Relaxed structures from a DFT study of these cases:
- an O vacancy near the interface of amorphous HfO2 on amorphous InGaZn4O7
- an O vacancy with added N near the interface of amorphous HfO2 on amorphous InGaZn4O7

They can include metastable forms and reference structures, such as a clean host or a free molecule. Learned potentials proposed many of the starting structures, and made any amorphous part.

A periodic cell (Ga11Hf40In11NO156Zn44, charge +4, net moment 1 μB), relaxed in HSE06:
263
Lattice="11 0 0 0 11 0 0 0 26.5684" pbc="T T T"
O 4.979 8.559 0.13
O 9.994 9.763 0.054
Zn 9.983 0.953 0.321
O 10.934 7.088 0.502
O 3.163 6.519 0.562
In 1.487 2.596 0.869
Zn 7.528 6.603 0.951
O 2.272 9.793 0.993
O 6.207 5.3 1.178
Zn 4.877 2.074 1.264
N 9.598 9.537 1.293
O 5.185 0.168 1.438
O 1.51 4.567 1.463
Zn 3.456 8.344 1.474
In 7.211 0.157 1.944
O 10.711 2.038 1.911
O 9.316 10.7 1.864
Zn 4.359 5.612 1.991
Zn 3.281 10.94 2.181
Zn 10.034 7.811 2.264
O 4.84 3.567 2.415
O 2.567 1.77 2.464
O 7.541 2.068 2.568
Zn 6.802 4.062 2.643
O 8.891 4.416 2.634
O 8.032 7.294 2.698
Ga 9.259 2.668 2.873
O 4.483 7.534 2.909
Zn 1.279 5.202 3.235
Zn 6.244 8.071 3.245
Zn 0.852 1.824 3.638
O 10.903 6.539 3.615
O 3.225 5.418 3.705
O 6.911 9.893 3.655
In 3.507 3.232 3.906
O 10.166 9.119 4.038
O 3.795 10.522 3.994
In 8.808 5.775 4.188
O 1.501 3.517 4.418
Zn 5.529 0.073 4.484
O 9.896 1.916 4.492
O 6.897 4.845 4.537
O 2.128 8.297 4.513
Ga 3.557 6.996 4.627
Zn 10.116 10.97 4.65
Ga 0.343 7.903 4.802
Zn 8.293 8.973 4.866
O 4.908 2.076 4.986
O 1.161 0.296 5.074
Ga 2.589 9.983 5.197
Zn 6.295 3.335 5.506
O 5.083 7.45 5.58
O 8.155 7.22 5.669
O 9.927 4.993 5.862
Zn 0.937 4.707 5.956
Zn 9.508 3.083 6.14
O 8.848 10.449 6.1
Zn 6.41 6.093 6.153
O 2.308 6.083 6.308
O 5.933 10.855 6.405
Ga 1.098 1.363 6.635
O 0.018 7.9 6.594
O 7.696 2.433 6.719
Zn 4.598 1.351 6.771
Zn 5.262 8.963 6.812
Ga 7.613 0.539 6.947
O 0.395 3.015 6.943
O 5.265 4.498 6.884
O 3.221 9.447 6.868
O 2.776 1.081 7.328
In 9.386 6.567 7.356
Zn 10.217 9.583 7.404
Zn 3.611 5.261 7.536
Zn 1.917 7.628 7.616
O 0.001 0.355 7.707
O 7.54 5.539 7.956
In 6.501 3.674 8.445
O 6.286 8.326 8.361
O 5.173 2.03 8.499
Ga 2.625 10.454 8.456
O 7.659 0.271 8.738
O 10.612 5.553 8.742
O 9.319 8.395 8.715
Zn 0.589 3.876 8.762
O 1.35 9.132 8.792
O 2.56 4.139 8.913
O 3.427 6.9 8.883
Zn 3.27 2.356 9.246
Ga 0.227 0.917 9.46
Zn 4.6 8.339 9.502
Zn 5.73 0.533 9.586
In 6.718 6.449 9.639
O 4.171 10.244 9.553
O 2.038 0.779 9.795
In 7.652 9.347 9.798
O 10.719 2.582 9.904
O 5.315 4.895 10.006
In 10.847 8.91 10.271
Zn 8.25 1.379 10.425
O 7.347 3.138 10.39
O 10.097 10.854 10.378
In 3.272 5.49 10.462
Ga 10.264 5.895 10.489
O 8.411 6.101 10.884
O 6.058 7.99 10.866
O 0.52 7.126 11.025
O 4.039 2.102 11.059
O 6.901 10.998 11.075
Zn 5.564 3.346 11.359
In 3.372 0.016 11.505
O 8.898 8.852 11.475
Zn 8.42 4.256 11.657
O 10.428 4.56 11.761
Zn 10.812 2.631 11.867
O 1.647 9.849 11.907
O 2.292 4.595 12.103
O 3.712 6.914 12.06
Zn 2.065 7.983 12.072
Zn 9.358 10.623 12.213
O 9.097 1.623 12.27
Zn 2.776 2.678 12.506
Zn 8.254 7.371 12.545
O 4.712 9.764 12.54
Ga 5.153 7.98 12.572
Zn 6.363 10.791 12.928
O 5.164 4.03 13.136
Zn 0.586 5.511 13.076
O 1.025 1.836 13.182
O 3.766 0.986 13.463
Zn 3.55 5.196 13.54
O 6.487 7.032 13.458
O 8.202 4.121 13.593
Zn 1.046 10.838 13.562
O 1.384 7.252 13.714
O 6.576 1.619 13.758
Ga 8.293 2.288 13.837
O 10.212 10.032 13.839
O 9.551 6.689 13.855
Zn 6.489 5.059 14.067
Zn 10.714 8.175 14.275
O 7.174 9.609 14.273
O 3.035 3.256 14.49
Zn 4.059 10.36 14.649
Hf 4.879 2.262 14.672
O 0.027 4.366 14.694
O 4.484 8.367 14.735
O 2.094 10.006 15.02
O 9.325 1.527 15.144
Hf 1.202 2.818 15.108
O 3.164 5.927 15.312
Hf 8.749 10.371 15.348
Hf 9.327 5.317 15.35
Hf 2.539 7.852 15.357
Hf 6.51 7.883 15.506
O 7.331 5.952 15.653
O 5.31 3.87 15.927
O 4.81 0.753 16.047
O 0.623 7.95 16.094
O 8.48 8.389 16.084
O 0.865 1.306 16.309
O 8.309 3.805 16.257
O 7.579 0.486 16.563
O 10.277 10.06 16.587
O 2.014 3.534 16.881
Hf 3.595 4.793 16.934
O 5.346 6.532 16.973
O 5.878 9.087 17.025
Hf 1.31 10.379 17.005
Hf 8.857 2.07 17.172
O 9.855 6.058 17.165
O 2.86 8.774 17.2
Hf 6.702 4.707 17.368
Hf 10.084 8.083 17.375
Hf 5.884 0.048 17.67
O 10.345 3.508 18.072
Hf 4.453 7.922 18.17
O 7.337 2.82 18.288
O 3.037 6.18 18.284
O 2.074 0.56 18.426
O 10.179 1.029 18.356
Hf 1.043 2.272 18.384
O 4.963 4.224 18.423
O 0.318 9.37 18.64
O 7.757 5.825 18.798
O 8.785 8.642 18.889
O 7.518 0.183 19.014
O 4.684 9.867 18.97
O 5.155 1.453 19.204
Hf 9.655 5.066 19.182
O 2.353 3.689 19.364
O 0.45 6.827 19.427
Hf 9.42 10.576 19.542
O 5.71 7.394 19.741
Hf 4.265 3.191 20.006
Hf 1.989 5.617 20.017
Hf 7.246 1.924 20.213
Hf 7.735 7.558 20.166
Hf 1.183 8.691 20.313
O 8.656 3.626 20.391
O 0.637 2.021 20.491
O 2.923 7.558 20.486
Hf 4.389 10.912 20.594
O 9 1.071 20.84
O 10.979 4.617 20.754
O 9.138 6.416 20.928
O 0.012 10.342 21.035
O 5.975 3.326 21.084
O 3.727 5.009 21.146
O 2.479 10.16 21.064
O 3.425 1.638 21.21
O 8.499 9.505 21.294
O 6.206 0.473 21.387
Hf 10.017 2.685 21.531
Hf 4.806 7.346 21.567
Hf 1.619 0.844 21.78
O 4.842 9.37 21.884
O 6.844 7.959 22.047
O 0.29 8.049 22.076
O 1.517 5.859 22.286
Hf 10.367 5.795 22.391
O 5.973 5.862 22.506
Hf 6.74 9.989 22.597
O 7.987 2.458 22.722
Hf 9.956 9.877 22.733
O 10.872 1.155 22.942
Hf 6.681 4.042 22.869
O 2.108 3.093 23.118
Hf 3.158 4.764 23.084
O 10.474 3.833 23.214
O 3.697 7.044 23.25
O 8.464 5.451 23.437
Hf 1.663 7.564 23.544
O 4.78 3.551 23.568
O 8.391 10.822 23.607
O 9.021 8.204 23.658
O 2.246 0.645 23.841
Hf 7.227 7.058 23.928
O 5.812 0.591 24.132
O 6.195 8.9 24.39
O 0.35 9.35 24.38
Hf 3.901 1.914 24.538
Hf 0.64 2.422 24.466
O 0.113 6.586 24.451
Hf 7.726 1.483 24.567
O 2.524 5.758 24.83
O 7.317 3.544 24.904
Zn 9.251 4.104 24.874
O 2.702 8.567 24.987
O 5.778 6.082 25.092
O 9.533 1.969 25.297
Hf 4.157 7.165 25.448
Hf 9.989 7.996 25.445
O 2.44 2.84 25.599
Hf 1.937 10.367 25.6
O 3.782 0.18 25.744
O 0.082 4.063 25.766
Hf 5.591 10.31 25.84
O 8.234 7.145 25.87
O 0.798 0.982 26.126
O 5.06 2.601 26.058
Zn 5.953 4.32 26.07
O 7.324 0.235 26.356
Hf 1.185 5.648 26.405

A periodic cell (Ga11Hf40In11NO156Zn44, charge +4, net moment 1 μB), relaxed in HSE06:
263
Lattice="11 0 0 0 11 0 0 0 26.5684" pbc="T T T"
O 4.752 8.588 0.06
Zn 9.86 0.935 0.275
N 8.769 9.246 0.317
O 3.081 6.467 0.54
O 0.061 7.179 0.476
O 7.506 9.01 0.617
In 1.397 2.455 0.915
Zn 7.521 6.776 0.989
O 2.176 9.889 1.03
O 9.284 10.19 1.106
Zn 5.157 1.927 1.168
O 6.154 5.446 1.218
O 5.234 0.026 1.441
O 1.417 4.452 1.437
Zn 3.224 8.341 1.39
In 7.291 10.794 1.917
O 10.55 1.793 1.964
Zn 4.404 5.824 1.995
Zn 10.283 7.661 2.216
Zn 3.368 10.916 2.204
O 5.082 3.322 2.417
O 2.535 1.696 2.505
O 8.5 7.108 2.608
Zn 6.762 4.234 2.688
O 8.731 4.079 2.761
O 4.164 7.609 2.9
O 7.521 1.441 3.099
Ga 9.126 2.353 3.06
Zn 1.407 5.114 3.206
Zn 0.87 1.798 3.685
O 3.376 5.322 3.65
O 0.111 6.466 3.673
O 6.917 9.778 3.74
In 3.602 3.17 3.798
Zn 5.356 8.737 3.767
O 10.248 9.102 3.92
O 4.086 10.451 4.034
In 8.895 5.699 4.137
Zn 5.893 0.478 4.387
O 1.602 3.481 4.411
O 10.037 1.828 4.627
O 6.904 4.942 4.559
O 2.164 8.352 4.594
Ga 3.445 6.895 4.703
Zn 8.334 8.844 4.709
Ga 0.391 7.916 4.799
Zn 10.232 10.875 4.755
O 4.956 2.16 5.047
O 1.304 0.275 5.1
Ga 2.747 10.013 5.205
Zn 6.344 3.428 5.546
O 5.054 7.568 5.486
O 8.231 7.179 5.665
O 9.988 4.966 5.838
Zn 0.99 4.686 5.899
Zn 6.453 6.207 6.086
O 8.896 10.354 6.093
Zn 9.58 3.074 6.204
O 2.404 6.084 6.228
O 6.023 10.922 6.347
Ga 1.172 1.376 6.639
O 0.075 7.893 6.596
O 7.762 2.44 6.712
Zn 4.667 1.336 6.787
Zn 5.335 9.066 6.81
Ga 7.711 0.525 6.926
O 5.345 4.617 6.901
O 3.317 9.496 6.903
O 0.486 3.037 6.955
In 9.434 6.562 7.342
O 2.84 1.12 7.365
Zn 10.26 9.576 7.425
Zn 3.665 5.28 7.558
Zn 1.945 7.67 7.615
O 0.02 0.39 7.681
O 7.628 5.541 8
O 6.318 8.345 8.329
O 5.226 2.072 8.502
In 6.555 3.711 8.451
Ga 2.668 10.486 8.473
O 7.705 0.283 8.726
O 10.673 5.576 8.735
O 9.364 8.396 8.733
Zn 0.637 3.897 8.769
O 1.365 9.182 8.773
O 2.607 4.17 8.907
O 3.428 6.929 8.856
Zn 3.308 2.375 9.234
Ga 0.247 0.939 9.443
Zn 4.632 8.359 9.467
Zn 5.771 0.568 9.588
In 6.766 6.47 9.636
O 4.21 10.271 9.565
O 2.055 0.802 9.803
In 7.695 9.367 9.787
O 10.737 2.604 9.891
O 5.341 4.933 10.008
In 10.886 8.942 10.291
Zn 8.281 1.402 10.417
O 7.372 3.161 10.4
O 10.118 10.882 10.372
In 3.297 5.52 10.463
Ga 10.293 5.921 10.477
O 6.083 8.018 10.838
O 8.447 6.129 10.894
O 0.555 7.146 11.014
O 6.934 0.016 11.069
O 4.058 2.125 11.055
Zn 5.581 3.371 11.354
In 3.388 0.035 11.506
O 8.923 8.877 11.479
Zn 8.447 4.283 11.659
O 10.453 4.581 11.751
Zn 10.825 2.649 11.856
O 1.654 9.862 11.895
O 3.73 6.944 12.04
O 2.306 4.618 12.096
Zn 2.083 7.999 12.078
Zn 9.368 10.649 12.213
O 9.111 1.645 12.27
Zn 2.781 2.697 12.495
Zn 8.28 7.397 12.548
Ga 5.177 8.001 12.543
O 4.731 9.78 12.535
Zn 6.379 10.809 12.921
O 5.168 4.048 13.131
Zn 0.585 5.532 13.084
O 1.03 1.847 13.17
O 6.499 7.056 13.442
O 3.764 0.994 13.457
Zn 3.553 5.2 13.544
O 8.209 4.139 13.59
Zn 1.051 10.851 13.555
O 1.384 7.274 13.712
O 6.576 1.636 13.751
Ga 8.293 2.305 13.833
O 10.216 10.048 13.84
O 9.56 6.702 13.864
Zn 6.494 5.082 14.048
Zn 10.715 8.193 14.291
O 7.18 9.622 14.269
O 3.028 3.264 14.482
Hf 4.876 2.273 14.668
O 0.018 4.376 14.692
O 4.484 8.383 14.74
Zn 4.062 10.37 14.65
O 2.089 10.016 15.015
O 9.312 1.538 15.147
Hf 1.192 2.825 15.101
O 3.154 5.941 15.301
Hf 9.32 5.329 15.357
Hf 2.535 7.869 15.357
Hf 8.751 10.382 15.351
Hf 6.508 7.899 15.5
O 7.32 5.966 15.641
O 5.288 3.883 15.917
O 4.808 0.764 16.041
O 0.621 7.942 16.107
O 8.478 8.4 16.09
O 0.851 1.314 16.303
O 8.287 3.819 16.253
O 7.574 0.483 16.569
O 10.286 10.06 16.58
O 1.992 3.547 16.869
Hf 3.57 4.808 16.927
O 5.331 6.54 16.963
O 5.875 9.094 17.027
Hf 1.309 10.393 17.009
Hf 8.834 2.08 17.175
O 9.836 6.071 17.176
O 2.855 8.798 17.197
Hf 6.673 4.714 17.355
Hf 10.082 8.098 17.391
Hf 5.874 0.056 17.674
O 10.318 3.512 18.051
Hf 4.447 7.935 18.157
O 7.302 2.821 18.277
O 3.015 6.202 18.277
O 2.067 0.585 18.419
O 10.15 1.033 18.36
Hf 1.014 2.283 18.379
O 4.929 4.229 18.405
O 0.306 9.401 18.654
O 7.712 5.835 18.787
O 8.767 8.661 18.895
O 7.492 0.189 19.025
O 4.676 9.871 18.976
O 5.13 1.453 19.201
Hf 9.603 5.063 19.167
O 2.311 3.702 19.346
O 0.429 6.867 19.44
Hf 9.398 10.586 19.564
O 5.666 7.392 19.744
Hf 4.222 3.191 19.98
Hf 1.953 5.635 20
Hf 7.207 1.927 20.22
Hf 7.699 7.575 20.161
Hf 1.147 8.717 20.338
O 8.624 3.623 20.364
O 0.606 2.022 20.492
O 2.873 7.562 20.521
Hf 4.361 10.922 20.596
O 10.933 4.616 20.726
O 8.963 1.077 20.85
O 9.122 6.439 20.885
O 5.933 3.354 21.044
O 2.446 10.187 21.048
O 3.681 4.996 21.128
O 10.968 10.35 21.072
O 3.393 1.652 21.201
O 8.46 9.518 21.321
O 6.173 0.474 21.397
Hf 9.98 2.686 21.52
Hf 4.761 7.357 21.569
Hf 1.592 0.862 21.799
O 4.801 9.374 21.898
O 6.804 7.942 22.037
O 0.268 8.099 22.136
O 1.468 5.822 22.257
Hf 10.303 5.766 22.364
O 5.871 5.865 22.538
Hf 6.706 9.979 22.609
O 7.914 2.477 22.68
Hf 6.621 4.043 22.837
Hf 9.904 9.906 22.792
O 10.829 1.159 22.949
O 2.053 3.048 23.131
Hf 3.118 4.71 23.054
O 10.414 3.837 23.201
O 8.382 5.424 23.3
O 3.637 7.042 23.255
O 4.722 3.504 23.539
Hf 1.616 7.481 23.518
O 8.328 10.84 23.637
O 8.943 8.201 23.675
O 2.223 0.578 23.846
Hf 7.17 7.014 23.931
O 5.758 0.569 24.144
O 0.046 6.535 24.421
O 6.205 8.88 24.41
Hf 0.532 2.434 24.489
Hf 7.652 1.537 24.564
Hf 3.844 1.897 24.571
O 0.109 9.445 24.59
O 2.467 5.688 24.799
O 7.254 3.599 24.896
Zn 9.158 4.225 24.892
O 2.515 8.515 24.999
O 5.701 6.101 25.112
O 9.482 1.986 25.262
Hf 4.066 7.155 25.427
Hf 9.906 7.915 25.432
O 2.321 2.773 25.63
Hf 1.907 10.368 25.599
O 3.782 0.161 25.77
O 10.975 4.078 25.753
O 8.315 6.732 25.757
Hf 5.619 10.291 25.866
O 0.68 0.922 26.125
O 4.969 2.688 26.053
Zn 5.912 4.385 26.115
O 7.22 0.557 26.376
Hf 1.166 5.589 26.388

A periodic cell (Ga11Hf40In11NO156Zn44, charge +3), relaxed in HSE06:
263
Lattice="11 0 0 0 11 0 0 0 26.5684" pbc="T T T"
O 9.544 9.79 0.036
Zn 9.837 0.77 0.113
O 4.876 8.523 0.081
O 10.918 7.16 0.541
O 3.055 6.502 0.581
O 7.413 8.975 0.644
In 1.318 2.522 0.846
Zn 7.254 6.977 0.856
O 2.283 9.86 1.012
N 8.754 9.359 1.121
O 6.112 5.481 1.163
Zn 5.563 2.022 1.386
O 5.336 0.078 1.493
O 1.364 4.497 1.456
Zn 3.424 8.385 1.48
O 10.472 1.749 1.81
Zn 4.291 5.657 1.966
In 7.39 10.789 2.018
Zn 3.395 0.037 2.101
Zn 9.787 7.894 2.202
O 4.985 3.534 2.447
O 2.429 1.756 2.461
O 7.433 1.742 2.623
O 8.761 4.249 2.695
Zn 6.764 4.396 2.678
Ga 9.099 2.488 2.827
O 7.941 7.16 2.819
O 4.411 7.54 2.917
Zn 1.237 5.188 3.211
Zn 6.178 7.941 3.488
Zn 0.788 1.802 3.628
O 3.197 5.377 3.65
O 10.858 6.532 3.582
In 3.49 3.175 3.773
O 6.897 9.783 3.821
O 10.119 9.15 3.927
O 3.799 10.587 3.971
In 8.85 5.739 4.188
Zn 5.553 0.113 4.447
O 1.49 3.494 4.391
O 9.887 1.879 4.464
O 2.11 8.299 4.481
O 6.907 4.895 4.614
Ga 3.518 6.957 4.609
Ga 0.31 7.93 4.707
Zn 10.131 10.946 4.712
Zn 8.296 8.932 4.939
O 4.879 2.091 4.983
O 1.147 0.266 5.092
Ga 2.605 9.979 5.147
Zn 6.254 3.349 5.476
O 5.131 7.457 5.486
O 8.195 7.194 5.735
Zn 0.976 4.688 5.912
O 9.966 4.974 5.861
Zn 9.519 3.071 6.11
O 8.877 10.425 6.142
Zn 6.447 6.107 6.202
O 2.368 6.09 6.25
O 5.939 10.867 6.404
O 0.035 7.919 6.522
Ga 1.116 1.355 6.634
O 7.703 2.427 6.701
Zn 4.604 1.354 6.757
Zn 5.283 8.97 6.762
O 3.229 9.421 6.834
Ga 7.622 0.533 6.943
O 0.419 3.011 6.928
O 5.286 4.514 6.907
O 2.788 1.062 7.329
In 9.431 6.56 7.358
Zn 10.283 9.57 7.43
Zn 3.624 5.257 7.535
Zn 1.947 7.66 7.54
O 0.003 0.374 7.715
O 7.58 5.512 7.985
O 6.295 8.309 8.322
In 6.523 3.656 8.434
Ga 2.637 10.445 8.439
O 5.18 2.022 8.497
O 7.664 0.263 8.738
Zn 0.602 3.87 8.744
O 10.645 5.556 8.746
O 9.357 8.385 8.727
O 1.336 9.138 8.749
O 2.573 4.133 8.901
O 3.421 6.898 8.859
Zn 3.283 2.349 9.245
Ga 0.24 0.921 9.467
Zn 4.617 8.325 9.462
O 4.175 10.227 9.537
Zn 5.737 0.512 9.57
In 6.736 6.428 9.641
O 2.052 0.767 9.795
In 7.672 9.333 9.784
O 10.741 2.589 9.905
O 5.316 4.893 10.009
In 10.877 8.918 10.291
Zn 8.239 1.369 10.436
O 7.352 3.135 10.392
O 10.111 10.857 10.388
In 3.274 5.494 10.453
Ga 10.278 5.896 10.491
O 6.073 7.986 10.837
O 8.427 6.101 10.891
O 0.536 7.124 11.031
O 4.041 2.098 11.063
O 6.901 10.985 11.073
Zn 5.565 3.348 11.358
In 3.378 0.006 11.503
O 8.905 8.851 11.475
Zn 8.425 4.255 11.661
O 10.434 4.56 11.764
Zn 10.81 2.63 11.868
O 1.643 9.836 11.893
O 3.725 6.913 12.047
O 2.294 4.598 12.095
Zn 2.082 7.976 12.088
Zn 9.355 10.621 12.219
O 9.093 1.623 12.274
Zn 2.773 2.674 12.496
Ga 5.171 7.974 12.548
O 4.72 9.749 12.517
Zn 8.27 7.374 12.555
Zn 6.356 10.79 12.932
O 5.165 4.034 13.133
Zn 0.576 5.521 13.089
O 1.025 1.823 13.168
O 3.776 0.962 13.465
Zn 3.545 5.182 13.545
O 6.495 7.041 13.454
O 8.196 4.121 13.591
Zn 1.047 10.83 13.562
O 1.393 7.254 13.726
O 6.57 1.621 13.758
Ga 8.288 2.289 13.846
O 10.213 10.027 13.841
O 9.566 6.687 13.859
Zn 6.483 5.062 14.073
Zn 10.722 8.176 14.305
O 7.177 9.617 14.279
O 3.027 3.24 14.463
Hf 4.874 2.262 14.68
O 0.015 4.361 14.691
O 4.488 8.378 14.747
Zn 4.061 10.361 14.675
O 2.091 9.994 15.015
Hf 1.194 2.813 15.102
O 9.317 1.526 15.151
O 3.167 5.92 15.313
Hf 9.321 5.319 15.363
Hf 2.549 7.848 15.377
Hf 8.753 10.37 15.362
Hf 6.506 7.892 15.523
O 7.325 5.958 15.651
O 5.294 3.877 15.921
O 4.814 0.761 16.06
O 0.634 7.928 16.113
O 8.485 8.388 16.093
O 0.863 1.296 16.288
O 8.295 3.805 16.252
O 7.584 0.477 16.581
O 10.295 10.045 16.578
O 2.011 3.531 16.857
Hf 3.58 4.802 16.958
O 5.341 6.548 16.979
O 5.883 9.095 17.045
Hf 1.32 10.385 17.01
Hf 8.846 2.076 17.192
O 9.849 6.064 17.168
O 2.872 8.796 17.205
Hf 6.694 4.71 17.375
Hf 10.098 8.088 17.403
Hf 5.889 0.061 17.7
O 10.342 3.511 18.044
Hf 4.456 7.93 18.195
O 7.326 2.83 18.295
O 3.03 6.204 18.285
O 2.086 0.583 18.405
O 10.178 1.028 18.354
Hf 1.035 2.281 18.385
O 4.956 4.232 18.417
O 0.326 9.396 18.649
O 7.739 5.83 18.785
O 8.78 8.663 18.891
O 7.517 0.205 19.041
O 4.694 9.876 18.999
O 5.164 1.459 19.221
Hf 9.635 5.069 19.174
O 2.345 3.719 19.326
O 0.452 6.869 19.413
Hf 9.424 10.586 19.57
O 5.693 7.398 19.767
Hf 4.249 3.204 20.008
Hf 1.963 5.633 20.033
Hf 7.723 7.589 20.184
Hf 7.244 1.939 20.26
Hf 1.184 8.721 20.334
O 8.678 3.623 20.355
O 0.647 2.025 20.482
O 2.916 7.569 20.497
Hf 4.403 10.926 20.625
O 10.981 4.639 20.728
O 9.01 1.084 20.855
O 9.14 6.433 20.887
O 5.958 3.37 21.065
O 2.482 10.195 21.074
O 0.006 10.349 21.05
O 3.434 1.665 21.19
O 3.677 4.981 21.165
O 8.492 9.507 21.302
O 6.209 0.49 21.431
Hf 10.031 2.701 21.525
Hf 4.78 7.368 21.607
Hf 1.65 0.89 21.819
O 4.844 9.388 21.928
O 6.835 7.958 22.054
O 0.273 8.067 22.085
O 1.483 5.869 22.291
Hf 10.331 5.803 22.386
O 5.909 5.873 22.517
Hf 6.762 9.987 22.638
O 7.932 2.496 22.655
Hf 9.97 9.882 22.771
O 10.891 1.155 22.939
Hf 6.629 4.059 22.874
O 1.983 3.09 23.024
Hf 3.084 4.702 23.097
O 10.435 3.864 23.196
O 8.415 5.439 23.326
O 3.645 7.065 23.276
O 4.732 3.508 23.603
Hf 1.599 7.554 23.573
O 8.411 10.858 23.605
O 9.003 8.218 23.671
O 2.333 0.645 23.862
Hf 7.228 7.034 23.94
O 5.867 0.57 24.212
O 6.3 8.908 24.427
O 0.309 9.369 24.423
Hf 0.623 2.419 24.465
O 0.063 6.59 24.481
Hf 7.731 1.537 24.558
Hf 4.012 1.867 24.722
O 2.47 5.703 24.837
O 7.305 3.593 24.894
Zn 9.236 4.177 24.876
O 2.607 8.515 25.045
O 5.737 6.096 25.084
O 9.572 2.027 25.186
Hf 4.078 7.123 25.456
Hf 9.908 8.017 25.51
O 2.422 2.768 25.616
Hf 2.018 10.375 25.601
O 3.909 0.089 25.801
O 0.071 4.061 25.758
O 8.318 6.839 25.771
Hf 5.798 10.25 25.965
O 0.737 0.907 26.079
Zn 5.967 4.379 26.105
O 5.123 2.628 26.198
O 7.426 0.545 26.395
Hf 1.126 5.673 26.428
